Relaxed structures: Fm-3m Ag(111) on I23 Bi12GeO20(100)

15 cells of Ag(111) on 1 of Bi12GeO20(100), with [31-4] along [001]; the film is strained by −0.9% and −4.7% in the plane and +2.4% along its normal. The learned potential PET-MAD placed the film on the substrate, for up to three pairs of terminations. DFT then relaxed up to 6 Å on each side of the interface, with the rest of the substrate held and the rest of the film rigid, and the same atoms of each slab alone.

The interface (75 Ag, 48 Bi, 4 Ge and 80 O atoms), relaxed in r2SCAN+rVV10:
207
Lattice="10.1127 0 0 0 10.1127 0 0 0 44.8" pbc="T T F"
O 3.459 5.045 6.878
O 6.66 5.066 6.88
Bi 5 3.392 7.334
Bi 5.116 6.715 7.334
Bi 6.849 0.262 7.379
Bi 3.261 9.844 7.382
O 7.903 2.098 7.703
O 2.202 8.006 7.698
O 0.222 3.726 7.835
O 9.889 6.387 7.834
O 5.136 1.267 8.025
O 4.972 8.838 8.031
Bi 1.959 4.95 8.38
Bi 8.158 5.164 8.387
Bi 9.818 1.906 8.646
O 3.146 3.088 8.582
O 6.968 7.024 8.586
Bi 0.289 8.207 8.647
O 2.481 0.173 9.248
O 7.629 9.938 9.248
O 5.867 3.922 9.346
O 4.243 6.187 9.344
Bi 3.268 1.909 10.38
O 8.792 2.553 10.421
Ge 5.055 5.056 10.443
O 1.318 7.559 10.418
Bi 6.843 8.205 10.381
Bi 6.854 1.759 10.684
O 1.328 2.568 10.666
O 8.782 7.541 10.67
Bi 3.256 8.353 10.683
O 3.977 4.139 11.473
O 6.13 5.974 11.476
O 7.649 0.158 11.907
O 2.467 9.956 11.905
Bi 0.152 1.771 12.345
Bi 8.288 4.904 12.29
Bi 1.825 5.208 12.29
Bi 9.961 8.342 12.345
O 7.036 3.077 12.499
O 3.077 7.036 12.499
O 4.934 1.349 13.02
O 5.179 8.764 13.02
O 9.99 3.708 13.076
O 0.123 6.405 13.076
O 1.98 1.98 13.596
O 8.133 8.133 13.596
Bi 3.231 0.152 13.805
Bi 5.208 3.286 13.751
Bi 4.904 6.827 13.751
Bi 6.881 9.961 13.805
O 2.557 4.934 14.227
O 7.556 5.179 14.227
O 9.09 1.023 14.553
O 1.023 9.09 14.553
Bi 1.771 3.231 15.424
Bi 8.342 6.881 15.424
O 6.405 2.5 15.453
O 3.708 7.613 15.453
Ge 0 0 15.576
O 3.708 2.5 15.699
Bi 8.342 3.231 15.728
Bi 1.771 6.881 15.728
O 6.405 7.613 15.699
O 1.023 1.023 16.599
O 9.09 9.09 16.599
O 7.556 4.934 16.925
O 2.557 5.179 16.925
Bi 6.881 0.152 17.346
Bi 3.231 9.961 17.346
Bi 4.904 3.286 17.401
Bi 5.208 6.827 17.401
O 8.133 1.98 17.556
O 1.98 8.133 17.556
O 5.179 1.349 18.133
O 0.123 3.708 18.076
O 9.99 6.405 18.076
O 4.934 8.764 18.133
O 3.077 3.077 18.653
O 7.036 7.036 18.653
Bi 9.961 1.771 18.807
Bi 0.152 8.342 18.807
Bi 1.825 4.904 18.862
Bi 8.288 5.208 18.862
O 2.5 0.123 19.284
O 7.613 9.99 19.284
O 6.079 4.033 19.609
O 4.033 6.079 19.609
Bi 3.286 1.825 20.48
O 8.764 2.557 20.51
O 1.349 7.556 20.51
Bi 6.827 8.288 20.48
Ge 5.056 5.056 20.632
Bi 6.827 1.825 20.785
O 1.349 2.557 20.755
O 8.764 7.556 20.755
Bi 3.286 8.288 20.785
O 3.976 4.075 21.638
O 6.138 6.04 21.636
O 7.563 0.152 22.02
O 2.556 9.966 22.019
Bi 0.154 1.747 22.4
Bi 8.17 4.91 22.368
Bi 1.944 5.209 22.376
Bi 9.961 8.364 22.399
O 6.964 3.164 22.515
O 3.146 6.956 22.523
O 4.994 1.336 23.201
O 5.124 8.78 23.204
O 9.783 3.6 23.278
O 0.317 6.507 23.272
O 1.991 2.016 23.63
O 8.124 8.1 23.629
Bi 3.302 0.123 23.979
Bi 6.818 9.995 23.98
Bi 5.215 3.242 24.072
Bi 4.904 6.877 24.08
O 2.495 5.027 24.43
O 7.621 5.09 24.423
O 9.156 1.104 24.538
O 0.967 9.014 24.535
O 6.685 2.376 25.354
Bi 8.552 3.234 25.407
Bi 1.571 6.886 25.419
O 3.442 7.741 25.37
Ge 0.004 0.001 25.523
Bi 1.898 3.055 25.524
Bi 8.227 7.058 25.521
O 3.845 2.422 25.712
O 6.28 7.691 25.715
O 1.114 1.011 26.42
O 9.008 9.101 26.416
Ag 4.398 2.708 28.074
Ag 5.762 7.432 28.077
Ag 7.088 2.046 28.23
Ag 6.423 4.736 28.244
Ag 3.072 8.082 28.233
Ag 5.085 0.016 28.323
Ag 9.111 4.061 28.34
Ag 3.74 5.398 28.266
Ag 1.047 6.061 28.331
Ag 2.406 0.665 28.371
Ag 9.79 1.393 28.44
Ag 0.372 8.725 28.436
Ag 7.76 9.465 28.382
Ag 1.725 3.42 28.488
Ag 8.436 6.698 28.489
Ag 6.627 0.504 30.714
Ag 3.935 1.188 30.681
Ag 8.634 2.503 30.736
Ag 5.935 3.189 30.652
Ag 3.284 3.874 30.742
Ag 5.288 5.909 30.653
Ag 2.593 6.56 30.728
Ag 7.28 7.913 30.728
Ag 4.607 8.578 30.666
Ag 1.924 9.249 30.729
Ag 1.237 1.831 30.773
Ag 0.546 4.536 30.773
Ag 7.953 5.187 30.79
Ag 10 7.221 30.777
Ag 9.325 9.918 30.763
Ag 0.776 0.273 33.122
Ag 8.192 0.947 33.122
Ag 5.496 1.621 33.122
Ag 2.799 2.295 33.122
Ag 0.102 2.969 33.122
Ag 7.518 3.644 33.122
Ag 4.821 4.318 33.122
Ag 2.125 4.992 33.122
Ag 9.541 5.666 33.122
Ag 6.844 6.34 33.122
Ag 4.147 7.014 33.122
Ag 1.451 7.689 33.122
Ag 8.867 8.363 33.122
Ag 6.17 9.037 33.122
Ag 3.473 9.711 33.122
Ag 5.016 0.079 35.518
Ag 2.319 0.753 35.518
Ag 9.735 1.427 35.518
Ag 7.039 2.102 35.518
Ag 4.342 2.776 35.518
Ag 1.645 3.45 35.518
Ag 9.061 4.124 35.518
Ag 6.364 4.798 35.518
Ag 3.668 5.473 35.518
Ag 0.971 6.147 35.518
Ag 8.387 6.821 35.518
Ag 5.69 7.495 35.518
Ag 2.993 8.169 35.518
Ag 0.297 8.844 35.518
Ag 7.713 9.518 35.518
Ag 6.566 0.551 37.947
Ag 3.869 1.225 37.947
Ag 1.172 1.899 37.947
Ag 8.588 2.574 37.947
Ag 5.891 3.248 37.947
Ag 3.195 3.922 37.947
Ag 0.498 4.596 37.947
Ag 7.914 5.27 37.947
Ag 5.217 5.945 37.947
Ag 2.521 6.619 37.947
Ag 9.937 7.293 37.947
Ag 7.24 7.967 37.947
Ag 4.543 8.641 37.947
Ag 1.846 9.316 37.947
Ag 9.262 9.99 37.947

The strained slab of Fm-3m Ag(111) alone (75 Ag atoms), relaxed in r2SCAN+rVV10:
75
Lattice="10.1127 0 0 0 10.1127 0 0 0 23.04" pbc="T T F"
Ag 0.002 0.055 6.695
Ag 7.417 0.727 6.698
Ag 4.72 1.402 6.695
Ag 2.023 2.077 6.694
Ag 9.44 2.752 6.697
Ag 6.744 3.425 6.695
Ag 4.047 4.099 6.694
Ag 1.351 4.773 6.696
Ag 8.765 5.447 6.697
Ag 6.068 6.121 6.693
Ag 3.372 6.795 6.695
Ag 0.676 7.469 6.696
Ag 8.092 8.143 6.695
Ag 5.396 8.819 6.695
Ag 2.7 9.493 6.697
Ag 1.545 0.533 9.12
Ag 8.962 1.207 9.122
Ag 6.266 1.881 9.121
Ag 3.569 2.554 9.12
Ag 0.872 3.23 9.122
Ag 8.288 3.904 9.121
Ag 5.591 4.578 9.12
Ag 2.894 5.25 9.122
Ag 0.197 5.927 9.123
Ag 7.614 6.602 9.12
Ag 4.917 7.274 9.121
Ag 2.22 7.948 9.122
Ag 9.637 8.624 9.118
Ag 6.94 9.297 9.121
Ag 4.243 9.97 9.122
Ag 5.779 0.346 11.521
Ag 3.082 1.021 11.521
Ag 0.386 1.695 11.521
Ag 7.802 2.369 11.521
Ag 5.105 3.043 11.521
Ag 2.408 3.717 11.521
Ag 9.824 4.392 11.521
Ag 7.127 5.066 11.521
Ag 4.431 5.74 11.521
Ag 1.734 6.414 11.521
Ag 9.15 7.088 11.521
Ag 6.453 7.763 11.521
Ag 3.756 8.437 11.521
Ag 1.06 9.111 11.521
Ag 8.476 9.785 11.521
Ag 10.019 0.153 13.917
Ag 7.322 0.827 13.917
Ag 4.625 1.501 13.917
Ag 1.928 2.175 13.917
Ag 9.344 2.85 13.917
Ag 6.648 3.524 13.917
Ag 3.951 4.198 13.917
Ag 1.254 4.872 13.917
Ag 8.67 5.546 13.917
Ag 5.973 6.221 13.917
Ag 3.277 6.895 13.917
Ag 0.58 7.569 13.917
Ag 7.996 8.243 13.917
Ag 5.299 8.917 13.917
Ag 2.603 9.591 13.917
Ag 1.456 0.625 16.346
Ag 8.871 1.299 16.346
Ag 6.175 1.973 16.346
Ag 3.478 2.647 16.346
Ag 0.781 3.322 16.346
Ag 8.197 3.996 16.346
Ag 5.501 4.67 16.346
Ag 2.804 5.344 16.346
Ag 0.107 6.018 16.346
Ag 7.523 6.693 16.346
Ag 4.826 7.367 16.346
Ag 2.13 8.041 16.346
Ag 9.546 8.715 16.346
Ag 6.849 9.389 16.346
Ag 4.152 10.063 16.346

The interface (75 Ag, 48 Bi, 4 Ge and 80 O atoms), relaxed in r2SCAN+rVV10:
207
Lattice="10.1127 0 0 0 10.1127 0 0 0 44.8" pbc="T T F"
O 8.972 1.001 6.695
O 1.145 9.11 6.698
Ge 0.001 0 7.534
Bi 8.149 2.859 7.532
Bi 1.971 7.251 7.526
O 6.221 2.245 7.59
O 3.896 7.87 7.596
Bi 1.538 3.21 7.914
Bi 8.581 6.895 7.913
O 3.36 2.311 8.099
O 6.755 7.786 8.098
O 0.919 1.095 8.605
O 9.195 9.016 8.604
O 7.653 5.002 8.762
O 2.462 5.104 8.76
Bi 6.803 0.087 9.225
Bi 4.951 3.212 9.175
Bi 5.166 6.891 9.178
Bi 3.314 10.018 9.226
O 8.195 2.045 9.509
O 1.918 8.063 9.506
O 0.509 3.506 9.847
O 9.601 6.607 9.848
O 5.13 1.319 10.094
O 4.985 8.787 10.095
Bi 9.955 1.7 10.775
O 3.253 3.267 10.799
Bi 2.003 4.959 10.82
Bi 8.112 5.151 10.822
O 6.859 6.84 10.802
Bi 0.159 8.413 10.774
O 2.491 0.169 11.176
O 7.625 9.943 11.175
O 6.146 4.064 11.585
O 3.967 6.046 11.582
Bi 3.286 1.825 12.424
Bi 6.827 8.288 12.424
O 8.764 2.557 12.454
O 1.349 7.556 12.454
Ge 5.056 5.056 12.576
Bi 6.827 1.825 12.729
O 1.349 2.557 12.699
O 8.764 7.556 12.699
Bi 3.286 8.288 12.729
O 4.033 4.033 13.6
O 6.079 6.079 13.6
O 7.613 0.123 13.925
O 2.5 9.99 13.925
Bi 8.288 4.904 14.347
Bi 1.825 5.208 14.347
Bi 0.152 1.771 14.401
Bi 9.961 8.342 14.402
O 7.036 3.077 14.556
O 3.077 7.036 14.556
O 4.934 1.349 15.076
O 9.99 3.708 15.133
O 0.123 6.405 15.133
O 5.179 8.764 15.076
O 1.98 1.98 15.653
O 8.133 8.133 15.653
Bi 5.208 3.286 15.808
Bi 4.904 6.827 15.808
Bi 3.231 0.152 15.862
Bi 6.881 9.961 15.862
O 2.557 4.934 16.284
O 7.556 5.179 16.284
O 9.09 1.023 16.61
O 1.023 9.09 16.61
O 6.405 2.5 17.51
Bi 1.771 3.231 17.481
Bi 8.342 6.881 17.481
O 3.708 7.613 17.51
Ge 0 0 17.633
O 3.708 2.5 17.755
Bi 8.342 3.231 17.785
Bi 1.771 6.881 17.785
O 6.405 7.613 17.755
O 1.023 1.023 18.656
O 9.09 9.09 18.656
O 7.556 4.934 18.981
O 2.557 5.179 18.981
Bi 6.881 0.152 19.403
Bi 3.231 9.961 19.403
Bi 4.904 3.286 19.458
Bi 5.208 6.827 19.458
O 8.133 1.98 19.612
O 1.98 8.133 19.612
O 0.123 3.708 20.133
O 9.99 6.405 20.133
O 5.179 1.349 20.189
O 4.934 8.764 20.189
O 3.077 3.077 20.709
O 7.036 7.036 20.709
Bi 9.961 1.771 20.864
Bi 1.825 4.904 20.919
Bi 8.288 5.208 20.919
Bi 0.152 8.342 20.864
O 2.469 0.148 21.304
O 7.641 9.966 21.305
O 6.101 4.073 21.652
O 4.012 6.042 21.653
Bi 3.286 1.788 22.507
O 8.805 2.576 22.546
O 1.31 7.536 22.543
Bi 6.825 8.326 22.507
Ge 5.058 5.058 22.663
Bi 6.893 1.853 22.797
Bi 3.221 8.264 22.793
O 1.356 2.545 22.866
O 8.755 7.573 22.871
O 4.119 3.988 23.724
O 5.994 6.127 23.727
O 7.689 0.121 23.934
O 2.421 9.995 23.93
Bi 0.337 1.855 24.631
O 7.017 3.052 24.643
O 3.092 7.073 24.639
Bi 9.776 8.27 24.632
Bi 8.269 4.936 24.836
Bi 1.841 5.189 24.826
O 4.938 1.323 25.062
O 5.172 8.792 25.067
O 9.992 3.726 25.421
O 0.123 6.398 25.42
O 2.178 2.058 25.716
Bi 5.168 3.35 25.728
Bi 4.932 6.762 25.736
O 7.943 8.066 25.727
Bi 3.271 0.199 25.829
Bi 6.839 9.916 25.834
O 7.193 4.99 26.611
O 2.935 5.142 26.591
Ag 2.021 2.059 28.345
Ag 0.006 0.045 28.377
Ag 9.448 2.725 28.395
Ag 1.349 4.76 28.409
Ag 8.785 5.436 28.418
Ag 0.68 7.476 28.392
Ag 8.107 8.127 28.361
Ag 6.749 3.382 28.471
Ag 3.368 6.795 28.488
Ag 7.454 0.729 28.577
Ag 4.74 1.388 28.556
Ag 4.043 4.062 28.584
Ag 6.076 6.118 28.583
Ag 5.383 8.785 28.555
Ag 2.674 9.46 28.582
Ag 0.884 3.23 30.807
Ag 8.303 3.902 30.849
Ag 0.203 5.915 30.805
Ag 9.639 8.621 30.827
Ag 1.552 0.538 30.874
Ag 8.991 1.213 30.89
Ag 6.285 1.873 30.917
Ag 3.552 2.53 30.895
Ag 5.6 4.556 30.901
Ag 2.889 5.237 30.891
Ag 7.639 6.596 30.87
Ag 4.913 7.243 30.916
Ag 2.209 7.924 30.898
Ag 6.96 9.273 30.884
Ag 4.253 9.951 30.925
Ag 5.815 0.302 33.271
Ag 3.118 0.976 33.271
Ag 0.421 1.65 33.271
Ag 7.837 2.324 33.271
Ag 5.141 2.998 33.271
Ag 2.444 3.673 33.271
Ag 9.86 4.347 33.271
Ag 7.163 5.021 33.271
Ag 4.466 5.695 33.271
Ag 1.77 6.369 33.271
Ag 9.186 7.044 33.271
Ag 6.489 7.718 33.271
Ag 3.792 8.392 33.271
Ag 1.096 9.066 33.271
Ag 8.512 9.74 33.271
Ag 10.055 0.108 35.667
Ag 7.358 0.782 35.667
Ag 4.661 1.457 35.667
Ag 1.964 2.131 35.667
Ag 9.38 2.805 35.667
Ag 6.684 3.479 35.667
Ag 3.987 4.153 35.667
Ag 1.29 4.827 35.667
Ag 8.706 5.502 35.667
Ag 6.009 6.176 35.667
Ag 3.313 6.85 35.667
Ag 0.616 7.524 35.667
Ag 8.032 8.198 35.667
Ag 5.335 8.872 35.667
Ag 2.639 9.547 35.667
Ag 1.491 0.58 38.096
Ag 8.907 1.254 38.096
Ag 6.211 1.929 38.096
Ag 3.514 2.603 38.096
Ag 0.817 3.277 38.096
Ag 8.233 3.951 38.096
Ag 5.537 4.625 38.096
Ag 2.84 5.299 38.096
Ag 0.143 5.973 38.096
Ag 7.559 6.648 38.096
Ag 4.862 7.322 38.096
Ag 2.166 7.996 38.096
Ag 9.582 8.67 38.096
Ag 6.885 9.344 38.096
Ag 4.188 10.019 38.096

The slab of I23 Bi12GeO20(100) alone (48 Bi, 4 Ge and 80 O atoms), relaxed in r2SCAN+rVV10:
132
Lattice="10.1127 0 0 0 10.1127 0 0 0 33.6" pbc="T T F"
O 8.972 1.001 6.881
O 1.145 9.11 6.885
Ge 0.001 0 7.72
Bi 8.149 2.859 7.718
Bi 1.971 7.251 7.713
O 6.221 2.245 7.777
O 3.896 7.87 7.783
Bi 1.538 3.21 8.1
Bi 8.581 6.895 8.1
O 3.36 2.311 8.286
O 6.755 7.786 8.285
O 0.919 1.095 8.792
O 9.195 9.016 8.79
O 7.653 5.002 8.948
O 2.462 5.104 8.947
Bi 6.803 0.087 9.411
Bi 4.951 3.212 9.361
Bi 5.166 6.891 9.364
Bi 3.314 10.018 9.412
O 8.195 2.045 9.695
O 1.918 8.063 9.692
O 0.509 3.506 10.033
O 9.601 6.607 10.035
O 5.13 1.319 10.28
O 4.985 8.787 10.282
Bi 9.955 1.7 10.962
O 3.253 3.267 10.986
Bi 2.003 4.959 11.007
Bi 8.112 5.151 11.009
O 6.859 6.84 10.988
Bi 0.159 8.413 10.961
O 2.491 0.169 11.362
O 7.625 9.943 11.361
O 6.146 4.064 11.772
O 3.967 6.046 11.769
Bi 3.286 1.825 12.611
O 8.764 2.557 12.64
O 1.349 7.556 12.64
Bi 6.827 8.288 12.611
Ge 5.056 5.056 12.763
Bi 6.827 1.825 12.915
O 1.349 2.557 12.885
O 8.764 7.556 12.885
Bi 3.286 8.288 12.915
O 4.033 4.033 13.786
O 6.079 6.079 13.786
O 7.613 0.123 14.111
O 2.5 9.99 14.111
Bi 8.288 4.904 14.533
Bi 1.825 5.208 14.533
Bi 0.152 1.771 14.588
Bi 9.961 8.342 14.588
O 7.036 3.077 14.742
O 3.077 7.036 14.742
O 4.934 1.349 15.263
O 9.99 3.708 15.319
O 0.123 6.405 15.319
O 5.179 8.764 15.263
O 1.98 1.98 15.84
O 8.133 8.133 15.84
Bi 3.231 0.152 16.049
Bi 5.208 3.286 15.994
Bi 4.904 6.827 15.994
Bi 6.881 9.961 16.049
O 2.557 4.934 16.471
O 7.556 5.179 16.471
O 9.09 1.023 16.796
O 1.023 9.09 16.796
O 6.405 2.5 17.697
Bi 1.771 3.231 17.667
Bi 8.342 6.881 17.667
O 3.708 7.613 17.697
Ge 0 0 17.819
O 3.708 2.5 17.942
O 6.405 7.613 17.942
Bi 8.342 3.231 17.971
Bi 1.771 6.881 17.971
O 1.023 1.023 18.842
O 9.09 9.09 18.842
O 7.556 4.934 19.168
O 2.557 5.179 19.168
Bi 6.881 0.152 19.59
Bi 4.904 3.286 19.644
Bi 5.208 6.827 19.644
Bi 3.231 9.961 19.59
O 8.133 1.98 19.799
O 1.98 8.133 19.799
O 0.123 3.708 20.319
O 9.99 6.405 20.319
O 5.179 1.349 20.376
O 4.934 8.764 20.376
O 3.077 3.077 20.896
O 7.036 7.036 20.896
Bi 9.961 1.771 21.05
Bi 1.825 4.904 21.105
Bi 8.288 5.208 21.105
Bi 0.152 8.342 21.05
O 2.487 0.152 21.501
O 7.629 9.953 21.503
O 6.073 3.952 21.778
O 4.111 6.064 21.911
Bi 3.294 1.78 22.678
Bi 6.812 8.324 22.654
Ge 5.171 5.021 22.834
O 1.326 7.58 22.753
O 8.846 2.46 22.904
O 1.353 2.568 22.899
O 8.782 7.62 22.948
Bi 3.263 8.244 23.045
Bi 6.851 1.979 23.298
O 6.399 6.026 23.63
O 4.127 4.065 23.904
O 2.534 10.003 24.134
O 7.575 0.204 24.394
Bi 0.301 2.072 24.682
Bi 1.536 5.323 24.703
Bi 9.702 8.371 24.709
O 6.728 3.397 24.935
O 2.981 7.182 24.892
O 10.032 3.945 25.314
Bi 7.511 5.44 25.371
O 2.506 2.236 25.513
O 5.057 1.168 25.568
O 0.141 6.606 25.582
O 7.803 7.913 25.623
O 4.984 8.659 25.732
Bi 4.491 3.471 25.936
Bi 3.237 0.266 26.032
Bi 6.719 9.725 26.199
O 2.826 5.026 26.395
O 5.621 5.592 26.399
Bi 3.986 6.885 26.709
